Relaxed structures: amorphous SiO2/HfO2 with an oxide layer of 75% Y and 25% Zr

Each slab has the added oxide between SiO2 below and HfO2 above. Learned potentials melted, quenched and relaxed it. DFT then relaxed only its middle, for up to 12 steps.

A slab (Hf24O109Si24Y6Zr2), relaxed in r2SCAN:
165
Lattice="10.5 0 0 0 10.5 0 0 0 29" pbc="T T F"
O 6.786 10.088 5.082
O 1.712 0.873 5.211
O 9.535 0.22 5.288
O 4.285 0.281 5.276
O 4.627 8.132 5.342
O 7.779 2.079 5.642
O 3.583 2.873 5.634
O 4.343 5.45 5.589
O 2.183 6.984 5.657
Si 5.308 9.598 5.693
Si 8.001 0.454 5.82
Si 3.167 1.306 5.843
Si 0.483 0.132 6.022
O 9.868 6.897 5.967
Si 3.774 6.914 6.053
O 8.024 4.979 6.233
O 0.832 9.074 6.296
Si 4.42 4.039 6.417
Si 0.841 7.464 6.445
Si 7.532 3.424 6.566
O 5.934 3.531 6.624
Si 8.569 6.41 6.856
O 7.524 7.674 7.098
O 5.565 9.463 7.29
O 7.997 10.326 7.349
O 3.092 1.121 7.448
O 0.487 0.898 7.469
O 3.866 6.94 7.698
O 8.294 2.97 7.917
O 3.903 4.361 7.931
Si 7.041 9.083 7.852
O 1.005 6.893 7.969
Si 1.804 0.98 8.414
O 9.058 6.115 8.366
Si 3.947 5.738 8.804
Si 10.302 6.857 9.091
O 1.929 2.426 9.214
O 6.217 2.513 9.396
Si 7.768 3.03 9.449
O 6.83 8.709 9.404
O 1.843 10.246 9.486
O 5.251 6.352 9.609
O 9.805 8.282 9.626
O 2.999 5.078 10.011
O 7.811 4.481 10.19
O 8.636 1.988 10.329
O 0.314 5.949 10.342
Si 6.03 7.604 10.281
Si 2.591 3.402 10.356
O 5.035 0.441 10.601
Si 5.42 2.015 10.72
O 4.061 2.857 10.861
Si 1.686 9.685 11
O 7.286 6.943 11.139
O 1.585 8.066 11.151
O 4.968 8.359 11.248
Si 7.314 5.269 11.52
Y 8.941 8.663 11.516
O 1.623 3.348 11.603
O 7.745 10.32 11.61
Si 8.001 1.383 11.708
Si 0.943 6.65 11.666
O 0.325 10.32 11.688
Si 4.604 9.9 11.773
O 6.552 2.141 11.932
O 2.976 10.047 11.897
O 5.857 4.904 11.969
O 1.895 5.806 12.588
O 10.14 7.02 12.632
O 8.369 5.158 12.725
Y 4.064 5.738 12.655
O 9.15 1.635 12.855
Si 10.319 0.517 13.144
O 5.222 10.239 13.19
Y 1.408 3.687 13.672
Si 9.373 5.947 13.731
O 1.044 1.276 13.86
O 9.656 9.729 13.856
O 3.545 4.225 14.123
O 4.339 7.275 14.055
O 10.344 4.895 14.394
O 8.695 6.971 14.759
Y 5.606 0.157 15.192
Y 2.422 0.64 15.47
O 4.466 1.973 15.583
Y 9.264 8.718 15.758
O 3.871 9.469 15.819
Zr 4.078 7.332 15.922
O 2.01 2.781 16.047
Hf 3.947 3.876 15.995
O 7.225 9.513 16.129
O 5.383 5.658 16.211
O 2.601 5.922 16.217
O 0.731 9.964 16.389
O 5.416 3.738 17.734
O 0.277 7.568 17.697
O 5.479 7.769 17.71
O 5.55 0.643 17.834
Hf 6.618 5.849 17.79
O 8.033 7.537 17.812
O 2.558 0.678 17.912
O 8.093 0.731 17.942
O 7.921 4.141 17.912
O 0.36 4.289 17.865
O 2.866 7.758 17.924
O 2.957 4.174 17.961
Hf 1.595 5.94 18.034
Zr 1.602 2.632 18.05
Hf 1.515 9.281 18.069
Hf 6.766 9.384 18.115
Hf 6.742 2.325 18.341
O 10.487 2.198 19.208
Hf 9.377 4.245 19.339
O 10.492 9.515 19.342
Hf 4.1 0.603 19.387
O 5.346 5.847 19.374
Hf 9.371 7.547 19.358
Hf 4.208 7.667 19.434
Hf 9.295 0.635 19.496
Hf 4.256 4.085 19.484
O 0.058 5.942 19.647
O 5.28 9.406 19.642
O 5.344 2.307 19.81
O 2.788 2.442 19.835
O 2.806 5.929 19.82
O 8.047 5.898 19.836
O 7.997 9.349 19.83
O 8.04 2.435 19.922
O 2.767 9.425 19.87
O 9.172 0.65 21.529
O 3.923 0.652 21.531
O 3.923 4.155 21.532
O 9.174 4.151 21.528
O 3.923 7.654 21.531
O 9.172 7.65 21.529
O 1.395 0.653 21.727
O 6.644 0.651 21.724
O 1.395 4.151 21.727
O 6.645 4.151 21.726
O 1.395 7.653 21.726
O 6.644 7.651 21.724
Hf 2.507 2.402 22.015
Hf 7.757 2.401 22.011
Hf 2.508 5.904 22.015
Hf 7.758 5.901 22.011
Hf 2.509 9.403 22.014
Hf 7.757 9.402 22.012
Hf 5.171 0.65 23.116
Hf 10.421 0.65 23.115
Hf 5.172 4.151 23.116
Hf 10.42 4.151 23.115
Hf 5.171 7.65 23.115
Hf 10.42 7.65 23.114
O 1.066 2.401 23.539
O 3.874 2.404 23.489
O 6.316 2.401 23.537
O 9.123 2.404 23.486
O 1.064 5.901 23.537
O 3.874 5.908 23.491
O 6.316 5.9 23.537
O 9.124 5.903 23.487
O 1.066 9.402 23.539
O 3.874 9.404 23.49
O 6.317 9.4 23.535
O 9.123 9.402 23.486

A slab (Hf24O109Si24Y6Zr2), relaxed in r2SCAN:
165
Lattice="10.5 0 0 0 10.5 0 0 0 29" pbc="T T F"
O 10.209 9.089 5.346
O 7.659 10.104 5.337
O 9.969 1.146 5.434
O 5.078 9.391 5.411
O 5.818 1.536 5.451
O 4.571 6.675 5.528
O 2.568 8.235 5.547
O 1.618 2.688 5.697
Si 6.171 0 5.913
O 4.926 4.071 5.898
O 2.42 5.132 5.938
Si 9.177 10.267 5.867
Si 4.148 8.184 6.001
O 7.561 3.459 6.086
Si 1.2 8.951 6.061
O 1.77 10.483 6.073
Si 0.911 1.338 6.203
Si 6.017 2.934 6.291
Si 4.015 5.354 6.316
Si 1.333 4.062 6.532
O 10.188 4.301 6.538
Si 8.727 3.839 7.175
O 0.701 8.116 7.365
O 6.209 0.022 7.543
O 9.097 10.41 7.507
O 4.386 8.223 7.624
O 0.667 1.459 7.803
O 5.759 2.565 7.861
O 4.184 5.686 7.925
O 8.077 5.046 8.037
O 8.884 2.545 8.149
O 1.819 3.884 8.053
Si 9.695 1.157 8.393
Si 5.887 1.155 8.652
Si 4.749 7.035 8.684
O 6.361 6.863 8.894
Si 0.97 7.788 8.9
O 1.419 6.243 9.124
Si 7.221 5.578 9.322
Si 1.768 4.676 9.436
O 4.55 0.875 9.519
O 10.048 8.086 9.645
O 7.118 1.185 9.663
O 2.044 8.732 9.713
O 9.6 0.861 9.98
O 6.037 4.617 10.058
O 0.562 3.937 10.193
O 3.173 4.431 10.217
O 4.274 6.754 10.223
O 8.261 6.003 10.463
Si 4.544 5.164 10.679
Si 8.157 0.666 10.78
Si 4.466 0.541 11.121
Si 9.68 8.727 11.08
O 8.271 9.53 11.068
Si 2.003 9.208 11.301
O 2.917 0.054 11.498
O 8.866 3.126 11.469
O 5.428 9.825 11.517
Si 10.328 3.753 11.613
O 0.432 9.606 11.634
O 4.763 1.872 12.035
Si 8.754 6.101 12.007
O 7.472 1.1 12.164
O 10.089 5.24 12.214
O 9.489 7.564 12.201
Y 6.843 3.309 12.274
O 4.754 4.999 12.251
O 2.278 8.043 12.376
O 0.98 3.22 12.669
O 7.57 5.606 12.964
Hf 6.579 9.754 13.198
Y 3.676 6.591 13.479
O 1.589 5.683 13.908
O 5.15 8.166 13.863
O 7.799 8.363 13.907
Y 3.608 1.699 13.968
Si 1.185 4.122 14.057
Y 0.752 7.783 14.232
O 7.525 3.15 14.375
O 7.821 0.292 14.518
O 5.314 0.214 14.56
O 2.453 3.405 14.778
O 10.271 3.89 14.81
Y 6.812 6.506 14.933
O 2.754 7.911 15.126
O 4.785 5.609 15.231
O 2.799 0.166 15.288
O 10.496 9.717 15.271
O 4.917 2.647 15.379
Si 8.801 3.562 15.369
O 9.405 7.234 15.545
Hf 6.678 1.598 15.644
Zr 4.261 9.102 15.577
Hf 8.534 9.287 15.619
O 6.419 8.418 16.046
O 8.311 4.885 16.144
O 8.838 2.182 16.209
Zr 3.813 4.259 16.342
Hf 1.182 0.391 16.517
O 7.418 0.016 17.024
O 2.273 5.313 17.016
O 1.686 2.149 17.29
Hf 9.03 6.45 17.317
O 6.656 2.393 17.497
O 6.944 6.521 17.582
O 8.734 8.465 17.741
O 4.633 9.235 17.706
O 1.927 9.542 17.697
O 10.106 0.389 18.021
Hf 6.64 8.775 18.01
Hf 8.46 1.592 18.214
O 4.649 4.023 18.171
O 0.156 6.711 18.379
O 9.666 3.027 18.805
Hf 2.102 6.035 18.825
O 4.027 6.579 18.825
Hf 0.99 2.471 19.125
Y 0.109 9 19.106
O 4.258 0.993 19.193
Hf 5.577 2.47 19.217
Hf 5.798 5.882 19.194
Hf 3.287 9.788 19.227
O 7.155 1.007 19.652
O 1.851 4.21 19.662
O 6.75 4.188 19.746
O 6.709 7.718 19.723
O 2.005 8.003 19.736
O 1.708 0.589 19.756
O 0.408 2.505 21.348
O 5.659 2.507 21.352
O 0.413 6.008 21.35
O 5.662 6.005 21.351
O 0.411 9.509 21.351
O 5.661 9.508 21.352
O 2.936 2.507 21.55
O 8.187 2.506 21.547
O 2.94 6.005 21.549
O 8.189 6.006 21.545
O 2.939 9.507 21.548
O 8.188 9.506 21.555
Hf 1.826 0.755 21.833
Hf 7.076 0.756 21.837
Hf 1.826 4.256 21.835
Hf 7.075 4.256 21.834
Hf 1.828 7.756 21.834
Hf 7.077 7.755 21.836
Hf 4.411 2.506 22.939
Hf 9.663 2.505 22.935
Hf 4.414 6.004 22.938
Hf 9.662 6.005 22.936
Hf 4.413 9.506 22.937
Hf 9.665 9.505 22.939
O 0.461 0.757 23.308
O 5.709 0.757 23.31
O 0.458 4.255 23.305
O 5.709 4.255 23.308
O 0.46 7.757 23.307
O 5.71 7.754 23.308
O 3.268 0.756 23.361
O 8.52 0.758 23.363
O 3.267 4.256 23.363
O 8.517 4.256 23.358
O 3.269 7.757 23.36
O 8.519 7.753 23.362

A slab (Hf24O109Si24Y6Zr2), relaxed in r2SCAN:
165
Lattice="10.5 0 0 0 10.5 0 0 0 30" pbc="T T F"
O 7.376 3.233 5.359
O 6.539 0.26 5.768
Si 7.037 1.801 6.145
O 9.09 5.178 6.26
O 6.461 5.6 6.314
Si 7.638 4.477 6.4
O 8.537 1.467 6.672
O 10.352 9.984 6.729
O 4.227 7.091 6.773
O 6.605 8.215 6.832
O 5.668 2.308 6.884
O 0.634 2.072 6.953
O 10.481 7.232 6.988
Si 6.073 9.755 6.984
Si 5.798 6.813 7.143
O 4.453 9.65 7.121
Si 9.944 0.983 7.259
O 3.15 3.108 7.35
O 2.06 8.692 7.254
O 0.946 4.693 7.361
Si 10.15 5.696 7.385
Si 0.469 8.68 7.505
Si 3.575 8.362 7.591
Si 1.544 3.213 7.69
O 7.687 3.846 7.898
Si 4.573 2.698 8.01
O 6.627 10.364 8.4
O 5.784 6.479 8.75
O 9.738 0.863 8.859
O 5.279 3.87 8.925
O 9.519 5.755 8.878
O 4.537 1.378 8.966
O 0.088 8.867 9.087
O 3.736 7.984 9.18
O 1.504 2.949 9.278
Si 6.876 3.673 9.283
Si 5.978 0.838 9.532
O 6.977 2.121 9.794
Si 10.466 10.292 9.831
Si 5.001 7.261 9.908
O 1.49 0.333 10.035
O 7.394 4.874 10.234
Si 8.949 5.354 10.354
Si 1.789 1.865 10.48
O 6.193 8.159 10.562
O 5.69 0.122 10.948
O 9.614 3.99 10.877
O 9.555 10.095 11.124
O 4.275 6.517 11.155
O 3.157 1.956 11.346
O 9.2 6.481 11.52
O 0.659 2.162 11.597
Si 6.066 9.266 11.739
Si 0.261 3.691 11.965
O 1.377 4.814 12.02
Si 4.044 7.197 12.602
O 7.42 9.567 12.562
Si 9.011 9.903 12.624
O 4.909 8.623 12.723
O 6.897 3.827 12.893
Si 3.167 1.708 12.973
Si 9.215 6.901 13.102
O 9.699 8.504 13.186
O 2.602 7.419 13.261
O 4.73 1.616 13.386
O 2.263 0.464 13.511
O 9.452 0.655 13.514
O 10.211 3.47 13.501
O 4.725 6.159 13.692
O 7.762 6.638 13.726
Y 8.219 2.53 13.806
O 2.533 2.948 13.849
Y 1.729 4.984 14.121
Zr 6.485 5.152 14.187
O 10.325 6.329 14.175
Y 0.837 1.644 14.653
Y 1.099 8.427 14.661
O 6.855 1.196 14.875
Si 5.336 1.788 14.873
O 5.384 3.367 15.349
O 7.987 4.171 15.451
Y 4.313 7.392 15.547
O 2.225 6.407 15.811
O 4.677 0.687 15.878
O 2.849 8.88 15.934
O 0.673 10.324 15.875
O 0.491 3.813 16.012
O 8.46 9.887 16.02
O 6.067 5.95 16.191
Y 9.638 5.525 16.43
O 2.256 1.857 16.724
O 0.014 7.812 16.719
Hf 6.722 0.005 16.766
O 5.915 8.54 16.761
Zr 3.029 0.039 16.984
Hf 6.612 3.825 17.05
Hf 9.856 9.773 17.361
O 6.702 1.965 17.455
Hf 1.838 7.284 17.677
Hf 1.258 3.168 17.767
O 3.882 7.13 17.875
Hf 5.843 6.921 18.034
O 10.299 1.336 18.125
O 8.184 4.858 18.126
O 0.757 5.449 18.086
O 1.694 9.421 18.286
O 4.523 10.367 18.341
O 5.417 4.824 18.384
O 7.929 10.19 18.421
O 2.684 3.96 18.924
O 9.829 8.805 19.438
O 6.913 7.7 19.517
Si 9.866 1.808 19.654
O 0.372 3.136 19.699
O 1.56 7.272 19.772
O 8.425 2.493 19.907
O 4.722 2.352 19.967
Hf 4.528 4.248 20.114
Hf 1.265 5.141 20.093
Hf 7.943 9.222 20.131
Hf 4.652 0.459 20.171
Hf 8.219 4.434 20.169
Hf 1.159 9.197 20.234
O 10.124 0.528 20.653
O 6.414 5.067 20.723
O 9.834 5.479 20.729
O 2.769 10.498 20.71
O 6.501 0.029 20.764
O 3.081 5.472 20.841
O 1.186 4.13 22.391
O 4.68 4.131 22.389
O 8.183 4.135 22.385
O 1.181 9.381 22.387
O 4.689 9.383 22.386
O 8.18 9.383 22.388
O 1.182 1.406 22.587
O 4.686 1.406 22.581
O 8.184 1.411 22.572
O 1.186 6.656 22.583
O 4.683 6.658 22.579
O 8.183 6.659 22.58
Hf 2.933 0.294 22.87
Hf 6.436 0.291 22.87
Hf 9.931 0.293 22.871
Hf 2.934 5.541 22.875
Hf 6.432 5.543 22.87
Hf 9.933 5.545 22.87
Hf 1.183 2.879 23.975
Hf 4.685 2.876 23.972
Hf 8.183 2.877 23.967
Hf 1.184 8.127 23.971
Hf 4.685 8.127 23.97
Hf 8.182 8.128 23.971
O 2.933 4.169 24.349
O 6.432 4.168 24.34
O 9.932 4.171 24.342
O 2.934 9.421 24.339
O 6.433 9.42 24.346
O 9.928 9.421 24.343
O 2.935 1.728 24.398
O 6.438 1.726 24.395
O 9.928 1.73 24.398
O 2.935 6.98 24.398
O 6.432 6.977 24.397
O 9.933 6.979 24.396

A slab (Hf24O109Si24Y6Zr2), relaxed in r2SCAN:
165
Lattice="10.5 0 0 0 10.5 0 0 0 29" pbc="T T F"
O 6.931 1.698 5.169
O 6.355 4.455 5.398
O 7.755 9.486 5.393
O 8.863 3.273 5.518
O 6.727 7.056 5.668
Si 7.271 3.165 5.813
O 9.401 7.14 5.756
Si 6.895 0.259 5.97
O 0.881 2.665 6.006
O 5.298 10.439 5.973
O 4.234 6.1 6.083
Si 8.002 7.991 6.055
Si 5.842 5.8 6.214
O 1.516 6.285 6.221
O 3.029 1.208 6.59
O 3.01 3.944 6.613
Si 10.006 3.238 6.655
Si 2.876 5.554 6.806
Si 10.464 6.344 6.762
Si 2.219 2.569 6.925
O 10.113 4.796 7.101
Si 4.367 0.51 7.176
O 7.133 3.147 7.426
O 7.339 0.576 7.529
O 8.03 8.326 7.639
O 6.109 5.636 7.801
O 9.803 2.257 7.973
O 5.075 1.674 8.079
O 4.183 9.731 8.138
O 10.271 7.116 8.186
Si 6.678 1.872 8.296
O 2.779 5.827 8.406
O 1.797 2.549 8.505
Si 8.895 7.682 8.844
Si 6.43 6.168 9.267
O 5.53 7.498 9.299
O 7.99 6.46 9.363
Si 4.608 8.807 9.369
Si 9.982 2.189 9.596
O 6.585 2.174 9.85
Si 2.532 6.617 9.852
O 3.198 8.168 9.856
Si 2.189 1.875 10.01
O 0.674 1.188 10.098
O 9.301 8.615 10.087
O 10.112 3.65 10.258
O 5.53 9.791 10.254
O 8.837 1.418 10.42
O 1.113 7.078 10.382
O 3.036 0.61 10.469
O 6.166 5.134 10.483
Y 1.048 9.245 10.604
O 3.322 5.665 10.899
Si 7.457 1.766 11.124
O 2.484 3.029 11.118
Si 10.081 4.517 11.636
O 9.057 5.708 11.602
Si 6.105 9.68 11.732
Si 6.147 4.359 11.884
Si 2.865 4.463 11.889
O 7.02 0.493 11.974
O 7.256 3.093 12.045
O 4.619 3.846 12.146
O 1.128 4.889 12.055
O 6.801 8.311 12.226
Y 8.906 7.683 12.355
O 2.11 9.414 12.529
O 10.138 9.515 12.451
O 4.933 9.718 12.825
Y 3.383 0.721 12.957
O 9.776 3.737 13.078
O 6.527 5.004 13.326
O 2.872 4.777 13.533
Si 0.852 9.884 13.458
O 1.194 0.944 13.757
O 10.208 6.724 13.957
Hf 0.793 4.886 14.245
Hf 5.938 8.508 14.277
O 3.924 2.373 14.437
Hf 8.121 3.736 14.443
Zr 4.673 4.123 14.476
O 7.77 8.023 14.742
O 0.687 9.083 14.858
O 7.829 1.886 15.021
O 4.621 7.302 14.999
O 3.398 10.381 15.112
Si 0.315 7.552 15.238
O 6.136 10.308 15.184
O 1.637 6.568 15.38
O 6.525 4.109 15.646
O 9.557 4.412 15.57
O 1.507 3.743 15.682
Y 1.997 1.573 15.77
Si 7.131 0.819 16.03
O 4.179 4.897 16.255
Hf 3.344 6.769 16.533
O 9.977 7.577 16.578
Hf 8.069 8.334 16.834
Hf 4.445 10.183 16.769
O 8.251 10.472 16.836
O 5.981 1.349 17.088
O 6.001 8.626 17.156
O 0.387 1.823 17.35
Hf 6.063 5.036 17.37
O 3.209 8.606 17.415
O 3.202 1.09 17.539
Zr 0.288 3.824 17.477
O 7.586 6.386 17.553
O 2.101 6.294 18.116
O 4.787 6.403 18.121
O 1.934 3.578 18.576
O 9.549 4.869 18.605
O 5.418 3.768 18.686
O 8.742 8.671 18.681
O 1.142 10.021 18.968
O 5.016 10.139 18.968
Hf 5.472 1.637 19.137
Hf 1.843 8.158 19.091
Hf 5.412 8.163 19.112
Y 9.16 0.386 19.204
Hf 1.857 1.447 19.171
Hf 8.89 6.598 19.325
Y 3.355 4.891 19.443
O 7.306 1.682 19.748
O 0.076 1.944 19.904
O 3.649 2.184 19.935
O 0.196 7.332 19.87
O 7.008 7.276 19.93
O 3.603 7.644 19.932
O 1.917 0.723 21.515
O 5.419 0.724 21.514
O 8.915 0.718 21.512
O 1.911 5.972 21.512
O 5.417 5.975 21.509
O 8.92 5.968 21.51
O 1.917 3.249 21.703
O 8.916 3.244 21.706
O 5.416 3.25 21.701
O 1.917 8.499 21.704
O 5.416 8.501 21.701
O 8.918 8.495 21.703
Hf 0.167 2.13 21.995
Hf 3.666 2.133 21.995
Hf 7.165 2.131 21.996
Hf 0.166 7.379 21.996
Hf 3.665 7.384 21.993
Hf 7.166 7.382 21.991
Hf 1.916 4.716 23.094
Hf 5.417 4.717 23.091
Hf 8.917 4.715 23.095
Hf 1.917 9.966 23.096
Hf 5.417 9.967 23.095
Hf 8.917 9.964 23.095
O 0.164 0.756 23.466
O 3.667 0.758 23.466
O 7.167 0.758 23.47
O 0.168 3.565 23.521
O 3.667 3.567 23.521
O 7.163 3.568 23.521
O 0.164 6.006 23.471
O 3.665 6.008 23.462
O 7.166 6.009 23.462
O 0.167 8.815 23.523
O 3.668 8.816 23.522
O 7.165 8.816 23.518

A slab (Hf24O109Si24Y6Zr2), relaxed in r2SCAN:
165
Lattice="10.5 0 0 0 10.5 0 0 0 29" pbc="T T F"
O 0.493 5.216 5.266
O 2.573 7.153 5.454
O 10.473 7.84 5.709
O 10.097 2.412 5.869
Si 1.056 6.641 5.891
O 5.292 7.533 5.973
O 3.752 9.564 6.006
O 7.954 8.522 6.119
Si 0.107 3.94 6.258
O 7.368 5.939 6.333
Si 3.743 7.962 6.306
O 5.491 1.182 6.472
Si 6.806 7.455 6.589
O 10.063 10.273 6.596
O 2.925 1.389 6.745
Si 9.496 8.738 6.661
Si 4.159 0.345 6.898
O 8.011 1.134 7.006
Si 9.605 1.288 6.978
O 1.523 3.655 6.962
O 6.892 3.44 7.126
O 9.396 4.462 7.195
Si 6.64 1.864 7.403
Si 7.82 4.749 7.359
O 1.114 6.364 7.483
Si 2.595 2.684 7.635
O 3.295 7.754 7.87
O 3.906 3.559 7.954
O 6.683 7.696 8.201
O 9.544 8.254 8.222
O 5.128 5.672 8.422
O 4.412 10.347 8.434
O 10.08 1.79 8.472
Si 2.109 6.927 8.615
O 7.615 5.301 8.877
O 6.284 1.548 8.969
O 2.072 2.208 9.071
Si 4.027 4.717 9.075
Si 6.416 6.373 9.085
O 2.706 5.612 9.348
Si 5.189 0.576 9.643
O 1.238 7.854 9.615
Si 0.556 2.273 9.651
Si 10.099 7.827 9.763
O 9.64 6.293 9.99
O 0.088 3.723 10.079
O 4.013 1.418 10.367
O 4.468 4.126 10.527
O 6.312 6.795 10.61
O 5.95 10.074 10.649
Si 9.712 4.898 10.845
O 0.998 1.217 10.858
Si 2.617 0.914 11.038
O 9.702 8.721 11.115
O 8.373 4.219 11.369
O 2.989 9.836 11.444
Si 4.111 4.473 12.091
O 0.141 5.353 12.07
Si 5.821 6.758 12.136
O 4.367 6.078 12.236
Si 6.232 9.735 12.207
O 2.549 4.235 12.393
O 7.784 9.878 12.541
O 2.892 1.395 12.6
O 5.687 8.278 12.647
Si 9.318 9.214 12.691
Si 3.552 10.358 12.91
O 5.168 0.142 13.079
Si 1.248 4.893 13.127
O 6.869 6.048 13.106
O 5.061 3.701 13.156
Y 7.331 3.893 13.169
O 10.14 10.417 13.436
O 9.231 8.032 13.829
O 1.569 6.27 13.903
O 0.628 3.622 13.97
Y 1.212 1.465 14.116
O 2.897 9.842 14.24
O 8.435 2.857 14.612
O 9.073 5.644 15.142
Y 7.306 6.936 15.122
Zr 0.217 6.906 15.244
O 2.972 2.007 15.334
Y 4.512 3.573 15.551
Zr 9.806 3.735 15.704
O 6.067 5.236 15.834
Y 9.208 10.255 15.8
Y 4.097 0.29 15.855
O 7.097 8.973 15.879
O 0.12 1.697 15.96
O 5.681 1.837 15.961
O 0.42 8.799 15.955
O 0.89 5.174 16.101
O 2.456 0.036 17.495
O 7.683 6.95 17.523
O 7.791 0.299 17.558
O 7.636 3.547 17.605
O 2.325 3.526 17.737
O 5.03 3.631 17.742
O 10.36 7.007 17.682
O 2.373 7.06 17.698
O 5.186 7.168 17.715
O 5.179 10.425 17.745
O 10.287 3.547 17.761
O 10.364 10.482 17.818
Hf 1.172 1.777 17.949
Hf 6.438 1.866 17.908
Hf 6.399 5.316 17.924
Hf 6.528 8.77 17.862
Hf 1.162 8.761 17.995
Hf 1.242 5.319 18.09
Hf 9.037 7.019 19.21
Hf 3.835 7.091 19.232
Hf 3.812 0.008 19.282
Hf 9.005 0.13 19.291
Hf 3.73 3.532 19.287
Hf 8.951 3.566 19.286
O 7.955 8.822 19.293
O 2.651 1.719 19.431
O 7.893 5.311 19.437
O 2.667 8.842 19.448
O 7.882 1.841 19.533
O 2.717 5.316 19.521
O 5.198 1.804 19.619
O 10.464 1.799 19.648
O 5.213 5.339 19.659
O 10.431 5.31 19.698
O 10.467 8.725 19.686
O 5.218 8.81 19.714
O 4.062 0.054 21.364
O 9.313 0.051 21.36
O 4.063 3.558 21.366
O 9.314 3.553 21.356
O 4.062 7.054 21.367
O 9.311 7.052 21.357
O 1.342 0.051 21.564
O 6.592 0.05 21.55
O 1.344 3.55 21.56
O 6.593 3.551 21.551
O 6.589 7.048 21.558
O 1.343 7.052 21.562
Hf 0.23 1.8 21.845
Hf 5.477 1.8 21.841
Hf 0.23 5.301 21.842
Hf 5.475 5.298 21.849
Hf 0.229 8.8 21.845
Hf 5.477 8.801 21.844
Hf 8.063 0.048 22.942
Hf 8.066 3.548 22.941
Hf 8.066 7.047 22.943
Hf 2.817 0.051 22.952
Hf 2.815 3.55 22.953
Hf 2.815 7.051 22.953
O 4.113 1.804 23.318
O 9.361 1.803 23.316
O 4.112 5.301 23.328
O 9.361 5.298 23.313
O 4.114 8.803 23.322
O 9.362 8.797 23.316
O 1.67 1.801 23.377
O 6.919 1.798 23.365
O 1.669 5.301 23.373
O 6.92 5.296 23.371
O 1.671 8.801 23.376
O 6.921 8.802 23.366

A slab (Hf24O109Si24Y6Zr2), relaxed in r2SCAN:
165
Lattice="10.5 0 0 0 10.5 0 0 0 29" pbc="T T F"
O 1.396 0.926 5.128
O 4.021 1.155 5.169
O 2.792 8.955 5.174
O 6.609 2.054 5.323
O 0.823 3.657 5.433
Si 2.76 0.124 5.588
O 9.337 1.757 5.575
O 4.261 6.503 5.625
O 4.731 3.863 5.698
Si 0.438 2.083 5.818
Si 5.057 2.26 5.856
O 1.676 6.366 6.022
Si 2.963 7.455 6.005
O 9.622 5.495 6.234
Si 7.914 2.068 6.328
Si 0.707 5.04 6.371
Si 5.08 5.308 6.423
O 6.716 5.609 6.435
O 8.079 3.522 7.032
Si 8.201 5.135 7.005
O 2.84 0.066 7.207
O 0.707 1.94 7.4
O 7.493 1.018 7.519
O 5.08 1.998 7.468
O 3.342 8.028 7.482
O 5.368 9.921 7.782
O 1.086 4.467 7.884
O 4.499 5.243 7.952
Si 3.788 9.513 7.975
Si 6.01 0.874 8.198
O 8.447 5.785 8.461
Si 0.792 3.009 8.603
O 6.201 6.866 9.165
Si 4.954 5.82 9.335
O 9.953 3.261 9.475
O 1.986 2.522 9.619
O 3.64 9.328 9.609
Si 7.687 6.526 9.726
O 6.007 1.16 9.769
O 3.737 6.65 9.969
O 5.514 4.46 10.085
O 8.457 7.822 10.331
Si 3.726 8.106 10.697
O 7.866 10.245 10.865
Si 6.997 1.091 11.042
O 8.107 2.26 10.971
Si 9.551 2.972 11.027
O 7.409 5.724 11.138
Si 1.871 2.425 11.231
O 0.316 2.002 11.524
Si 6.139 4.801 11.556
O 5.137 8.102 11.596
Si 8.298 8.881 11.552
O 2.409 3.86 11.812
O 2.552 8.151 11.76
O 2.671 1.266 12.087
O 9.588 4.089 12.155
O 4.718 5.373 12.179
O 6.101 1.133 12.385
O 9.688 9.03 12.366
O 6.62 3.833 12.709
Si 3.491 4.551 12.809
O 7.296 8.637 12.823
Si 5.808 8.069 13.066
Si 2.069 0.824 13.518
O 1.311 9.855 13.476
O 4.013 3.368 13.837
O 2.828 5.647 13.822
Y 2.638 7.826 13.793
Si 10.349 9.196 13.807
Hf 6.007 2.395 13.917
O 6.117 6.723 13.962
O 4.751 8.853 14.048
Y 9.785 3.33 14.14
O 1.04 1.878 14.193
O 7.929 2.138 14.359
O 0.347 7.707 14.363
O 3.056 0.453 14.758
O 8.823 5.2 14.897
O 9.701 10.037 15.015
O 0.862 4.703 15.415
Zr 6.978 5.72 15.403
O 5.771 0.935 15.529
O 6.006 3.957 15.614
Y 2.991 4.297 15.65
Hf 10.3 6.315 15.706
Zr 4.477 9.913 15.83
Y 7.978 0.672 15.957
O 2.926 8.2 16.111
Y 1.039 0.909 16.217
O 9.623 2.147 16.408
O 2.602 2.456 16.622
O 8.621 7.192 16.55
O 5.92 8.841 16.823
O 5.94 6.162 17.103
O 0.599 6.982 17.546
O 3.474 10.155 17.71
Y 5.92 3.486 17.772
Si 5.922 7.609 17.843
O 8.314 9.907 17.787
O 8.012 4.475 17.941
O 3.743 4.606 17.871
O 0.641 9.531 17.929
Hf 2.369 8.336 18.022
Hf 9.352 8.227 18.136
O 0.774 1.699 18.223
O 7.435 1.861 18.17
O 0.661 4.183 18.194
Hf 9.441 2.913 18.282
Hf 2.463 2.908 18.567
O 4.506 7.545 18.7
O 4.474 2.126 18.779
O 7.201 7.52 18.883
Hf 7.784 0.313 19.487
Hf 0.638 5.637 19.518
Hf 3.987 5.707 19.547
O 2.273 6.828 19.468
Hf 0.655 0.305 19.647
Hf 4.046 0.351 19.568
Hf 7.81 5.626 19.573
O 9.5 6.818 19.609
O 9.411 1.548 19.807
O 5.888 4.766 19.838
O 2.366 1.5 20.038
O 2.389 9.479 19.994
O 9.416 9.496 20.048
O 5.908 10.065 19.956
O 9.387 4.321 20.09
O 2.44 4.379 20.106
O 0.649 0.274 21.706
O 4.159 0.274 21.709
O 7.648 0.275 21.709
O 0.653 5.525 21.706
O 4.157 5.523 21.707
O 7.651 5.525 21.707
O 0.653 2.994 21.895
O 4.155 2.993 21.898
O 7.657 2.995 21.899
O 0.649 8.246 21.91
O 4.152 8.245 21.907
O 7.647 8.244 21.908
Hf 2.405 4.108 22.184
Hf 5.905 4.111 22.184
Hf 9.404 4.109 22.186
Hf 2.401 9.356 22.191
Hf 5.9 9.361 22.196
Hf 9.397 9.358 22.193
Hf 0.651 1.522 23.29
Hf 4.153 1.522 23.291
Hf 7.653 1.523 23.293
Hf 0.649 6.768 23.296
Hf 4.151 6.769 23.296
Hf 7.647 6.769 23.297
O 2.401 0.223 23.663
O 5.901 0.226 23.672
O 9.398 0.223 23.665
O 2.402 2.664 23.709
O 5.903 2.669 23.711
O 9.405 2.667 23.715
O 2.401 5.469 23.662
O 5.902 5.471 23.666
O 9.401 5.471 23.664
O 2.401 7.912 23.718
O 5.898 7.916 23.725
O 9.397 7.913 23.72
